Relaxed point defects in AsS (P21/c)

Each is one defect in a periodic cell, named by the atoms that it adds and removes. Nearby atoms may have rearranged, and its site needn't be the most stable one. Unless it was free, the lattice is the bulk crystal's, which may come from another functional.

Ta in place of one S atom (As32S31Ta, charge +1), loosely relaxed in r2SCAN+rVV10:
64
Lattice="-3.9226 0 8.9225 -9.2777 0 -8.9596 0 -13.5751 0" pbc="T T T"
As -7.622 -4.958 -7.347
S -9.68 -10.406 -6.736
S -7.747 -7.008 -6.422
As -6.353 -12.146 -5.989
S -9.838 -0.051 -5.986
As -9.827 -7.017 -5.579
S -7.907 -3.856 -5.407
As -10.625 -11.676 -5.156
As -9.963 -4.522 -4.823
As -6 -9.107 -4.236
As -5.168 -1.958 -3.805
As -11.55 -1.763 -3.77
S -8.018 -9.772 -3.537
As -6.109 -6.584 -3.545
S -5.883 -13.488 -3.197
S -8.162 -6.592 -2.644
As -9.5 -0.719 -2.606
S -4.902 -9.928 -2.461
S -11.53 -9.835 -2.297
S -2.766 -13.359 -2.058
S -6.189 -3.034 -2.132
As -8.242 -8.599 -1.629
As -1.668 -8.434 -1.578
S -5.044 -6.729 -1.568
As -12.476 -13.025 -1.357
S -11.64 -6.653 -1.414
As -4.848 -13.207 -1.193
S -3.113 -2.899 -0.917
As -5.79 -8.701 -0.794
S -9.481 -1.987 -0.832
As -12.476 -8.602 -0.667
As -5.142 -2.121 -0.382
As -12.42 -1.669 -0.281
Ta -10.182 -13.278 -0.207
As -7.638 -12.475 -0.157
As -1.439 -11.158 0.379
As -7.364 -5.011 0.629
As -0.745 -4.832 0.674
S -10.596 -11.23 0.87
S -3.474 -10.505 1.015
As -1.661 -0.136 0.995
S -8.121 -7.012 1.321
S -7.222 -10.823 1.363
S -1.546 -6.816 1.372
As -7.622 -0.865 1.383
As -4.939 -5.146 1.531
S -3.72 -0.154 1.906
S -10.002 -0.673 2.025
S -1.692 -3.653 2.331
S -8.315 -3.916 2.351
S -5.024 -7.197 2.474
As -3.768 -11.691 2.894
As -7.096 -7.238 3.312
S -6.882 -0.011 3.293
As -7.835 -11.524 3.37
S -5.212 -4.034 3.462
As -7.226 -4.768 4.116
As -3.252 -8.974 4.843
S -3.57 -13.543 5.46
S -5.306 -9.611 5.452
As -3.353 -6.466 5.533
As -6.675 -1.891 6.039
S -5.436 -6.415 6.346
S -3.158 -2.966 6.899

Ta in place of one S atom (As32S31Ta, charge +2, atomic moments summing to 0.7 μB), loosely relaxed in r2SCAN+rVV10:
64
Lattice="-3.9226 0 8.9225 -9.2777 0 -8.9596 0 -13.5751 0" pbc="T T T"
Ta -9.701 -9.422 -7.433
S -7.984 -7.78 -6.346
S -9.482 -13.311 -5.973
As -6.334 -11.844 -6.025
S -7.644 -4.512 -5.473
As -10.011 -11.2 -5.422
As -9.858 -7.367 -5.152
As -9.736 -4.75 -4.713
As -5.806 -9.121 -3.948
As -5.485 -1.901 -3.768
S -7.844 -9.813 -3.335
As -5.969 -6.61 -3.275
S -6.29 -13.493 -3.069
As -9.626 -1.663 -2.997
As -3.063 -1.745 -2.869
S -8.08 -6.619 -2.504
S -11.681 -9.948 -2.445
S -4.804 -9.942 -2.119
S -6.396 -3.079 -2.091
S -9.8 -13.221 -2.014
S -3.182 -13.282 -1.935
As -1.9 -8.351 -1.783
As -8.183 -8.635 -1.459
S -11.678 -6.769 -1.385
S -5.014 -6.752 -1.253
As -11.891 -13.327 -1.233
As -5.253 -13.282 -1.084
S -9.901 -2.84 -1.093
As -12.677 -8.733 -0.87
S -3.313 -2.853 -0.928
As -5.788 -8.733 -0.496
As -11.979 -2.289 -0.511
As -5.361 -2.198 -0.307
As -0.998 -11.426 -0.073
As -7.951 -11.383 0.349
As -7.388 -4.932 0.621
As -0.726 -5.259 0.797
S -2.696 -10.169 0.887
S -9.988 -10.641 1.026
As -8.121 -0.31 1.047
As -1.285 -0.113 1.064
S -8.152 -6.913 1.397
As -11.528 -5.639 1.537
As -4.996 -5.006 1.612
S -1.712 -7.199 1.787
S -3.37 -13.356 1.858
S -10.2 -0.278 1.868
S -6.898 -10.57 2.146
S -8.392 -3.716 2.214
S -1.525 -3.984 2.424
S -5.098 -7.023 2.637
As -3.171 -11.397 2.888
S -7.086 -0.174 3.042
As -7.198 -7.006 3.425
S -5.338 -3.818 3.48
As -7.833 -11.775 3.8
As -7.389 -4.502 4.065
As -3.384 -8.898 4.767
As -2.736 -1.849 4.987
S -5.47 -9.53 5.282
As -3.389 -6.426 5.569
S -3.598 -13.484 5.715
S -5.489 -6.291 6.336
S -3.671 -3.102 6.603

Ta in place of one S atom (As32S31Ta, atomic moments summing to 0.6 μB), loosely relaxed in r2SCAN+rVV10:
64
Lattice="-3.9226 0 8.9225 -9.2777 0 -8.9596 0 -13.5751 0" pbc="T T T"
As -7.618 -5.054 -7.295
S -9.742 -10.288 -6.649
S -7.777 -7.087 -6.357
As -6.477 -12.072 -6.06
S -9.756 -13.401 -5.679
As -9.857 -7.051 -5.499
S -7.889 -3.907 -5.382
As -10.692 -11.468 -4.994
As -9.953 -4.552 -4.796
As -5.952 -9.05 -4.276
As -5.055 -1.955 -3.805
As -11.323 -1.745 -3.761
S -7.979 -9.715 -3.591
As -6.091 -6.557 -3.536
S -5.857 -13.527 -3.162
S -8.146 -6.553 -2.63
S -4.881 -9.894 -2.497
S -2.693 -13.165 -2.206
S -11.622 -9.82 -2.239
As -9.371 -1.334 -2.154
S -5.871 -3.072 -2.041
As -8.216 -8.586 -1.664
As -1.74 -8.388 -1.566
S -5.036 -6.718 -1.556
S -11.687 -6.638 -1.376
As -4.717 -13.171 -1.236
As -12.448 -13.368 -1.068
S -2.727 -2.734 -1.109
As -5.768 -8.705 -0.807
As -12.56 -8.577 -0.625
As -12.515 -2.233 -0.506
As -7.702 -12.208 -0.359
S -10.183 -2.477 -0.404
As -4.764 -2.084 -0.364
Ta -10.021 -13.462 0.069
As -1.429 -11.213 0.51
As -7.361 -4.92 0.563
S -10.663 -11.285 0.744
As -0.743 -4.897 0.716
As -7.412 -0.738 0.71
S -3.504 -10.582 1.075
S -7.311 -10.753 1.345
S -8.147 -6.908 1.266
As -1.512 -0.128 1.302
S -1.578 -6.863 1.454
As -4.93 -5.108 1.452
S -3.591 -0.194 2.127
S -10.459 -0.654 2.24
S -8.262 -3.773 2.264
S -5.051 -7.153 2.419
S -1.672 -3.672 2.354
S -7.017 -0.194 2.856
As -3.796 -11.691 2.996
As -7.882 -11.738 3.25
As -7.122 -7.136 3.255
S -5.171 -3.995 3.383
As -7.207 -4.656 4.035
As -3.311 -8.946 4.888
S -5.382 -9.559 5.462
As -3.391 -6.448 5.567
S -3.261 -13.495 5.668
As -6.514 -1.672 5.847
S -5.482 -6.368 6.363
S -3.328 -3.155 6.451

Ta in place of one S atom (As32S31Ta, charge -1), relaxed in r2SCAN+rVV10:
64
Lattice="-3.9226 0 8.9225 -9.2777 0 -8.9596 0 -13.5751 0" pbc="T T T"
As -7.638 -5.04 -7.296
S -9.771 -10.274 -6.664
S -7.785 -7.08 -6.367
As -6.457 -12.017 -6.053
S -9.76 -13.392 -5.73
As -9.868 -7.051 -5.518
S -7.91 -3.905 -5.376
As -10.701 -11.476 -5.019
As -9.972 -4.556 -4.791
As -5.933 -9.012 -4.287
As -5.08 -1.915 -3.772
As -11.31 -1.723 -3.703
S -7.959 -9.705 -3.621
As -6.088 -6.526 -3.532
S -5.891 -13.514 -3.072
S -8.145 -6.565 -2.629
S -4.851 -9.878 -2.526
S -11.607 -9.814 -2.261
S -2.717 -13.173 -2.118
As -9.357 -1.364 -2.09
S -5.857 -3.08 -2.021
As -8.207 -8.612 -1.677
As -1.729 -8.403 -1.573
S -5.042 -6.711 -1.55
S -11.69 -6.631 -1.378
As -4.76 -13.208 -1.132
S -2.714 -2.792 -1.15
As -12.385 -13.336 -1.014
As -5.759 -8.72 -0.828
As -12.547 -8.585 -0.64
As -12.521 -2.208 -0.472
As -7.714 -12.127 -0.417
S -10.227 -2.451 -0.324
As -4.747 -2.115 -0.325
Ta -9.94 -13.436 0.112
As -1.44 -11.205 0.484
As -7.383 -4.902 0.574
As -7.4 -0.754 0.567
As -0.76 -4.875 0.708
S -10.68 -11.25 0.78
S -3.523 -10.584 1.057
S -7.274 -10.752 1.345
S -8.145 -6.906 1.265
As -1.525 -0.115 1.252
S -1.586 -6.857 1.434
As -4.951 -5.08 1.461
S -3.603 -0.189 2.102
S -8.288 -3.765 2.279
S -10.445 -0.603 2.287
S -5.058 -7.135 2.423
S -1.693 -3.673 2.361
S -7.005 -0.232 2.754
As -3.81 -11.698 2.978
As -7.845 -11.796 3.227
As -7.128 -7.138 3.257
S -5.189 -3.983 3.401
As -7.227 -4.654 4.04
As -3.304 -8.93 4.875
S -5.37 -9.561 5.448
As -3.394 -6.433 5.566
S -3.234 -13.464 5.722
As -6.528 -1.643 5.862
S -5.483 -6.376 6.366
S -3.34 -3.131 6.481

Ta in place of one S atom (As32S31Ta, charge -2, atomic moments summing to 0.6 μB), loosely relaxed in r2SCAN+rVV10:
64
Lattice="-3.9226 0 8.9225 -9.2777 0 -8.9596 0 -13.5751 0" pbc="T T T"
As -7.646 -5.012 -7.312
S -9.766 -10.315 -6.64
S -7.783 -7.055 -6.362
As -6.495 -12.023 -6.168
S -9.791 -13.438 -5.729
As -9.864 -7.025 -5.51
S -7.912 -3.874 -5.393
As -10.728 -11.531 -5.012
As -9.97 -4.521 -4.794
As -5.948 -9.01 -4.292
As -5.076 -1.881 -3.776
As -11.392 -1.714 -3.72
S -7.967 -9.714 -3.616
As -6.102 -6.525 -3.524
S -5.875 -13.485 -3.061
S -8.155 -6.574 -2.613
S -4.85 -9.877 -2.539
S -11.617 -9.831 -2.264
As -9.323 -1.254 -2.197
S -2.698 -13.183 -2.087
S -5.879 -3.058 -2.031
As -8.207 -8.63 -1.667
As -1.731 -8.417 -1.569
S -5.05 -6.715 -1.544
S -11.7 -6.646 -1.372
As -4.757 -13.205 -1.107
S -2.729 -2.805 -1.135
As -12.363 -13.408 -0.909
As -5.757 -8.736 -0.83
As -12.551 -8.608 -0.635
As -12.425 -2.267 -0.455
As -7.62 -12.141 -0.371
S -10.109 -2.456 -0.449
As -4.775 -2.114 -0.318
Ta -9.848 -13.462 0.03
As -1.423 -11.226 0.493
As -7.385 -4.879 0.575
S -10.621 -11.227 0.659
As -0.759 -4.859 0.701
As -7.381 -0.746 0.659
S -3.507 -10.586 1.059
As -1.532 -0.137 1.23
S -8.141 -6.891 1.257
S -7.245 -10.717 1.4
S -1.587 -6.846 1.444
As -4.954 -5.056 1.459
S -3.635 -0.2 2.076
S -10.503 -0.614 2.238
S -8.295 -3.752 2.284
S -5.055 -7.121 2.419
S -1.7 -3.657 2.353
S -7.006 -0.185 2.88
As -3.834 -11.723 2.968
As -7.126 -7.13 3.25
As -7.924 -11.759 3.25
S -5.195 -3.97 3.405
As -7.233 -4.647 4.042
As -3.31 -8.936 4.877
S -5.378 -9.568 5.448
As -3.398 -6.438 5.571
S -3.308 -13.494 5.784
As -6.521 -1.645 5.879
S -5.487 -6.384 6.37
S -3.351 -3.175 6.486
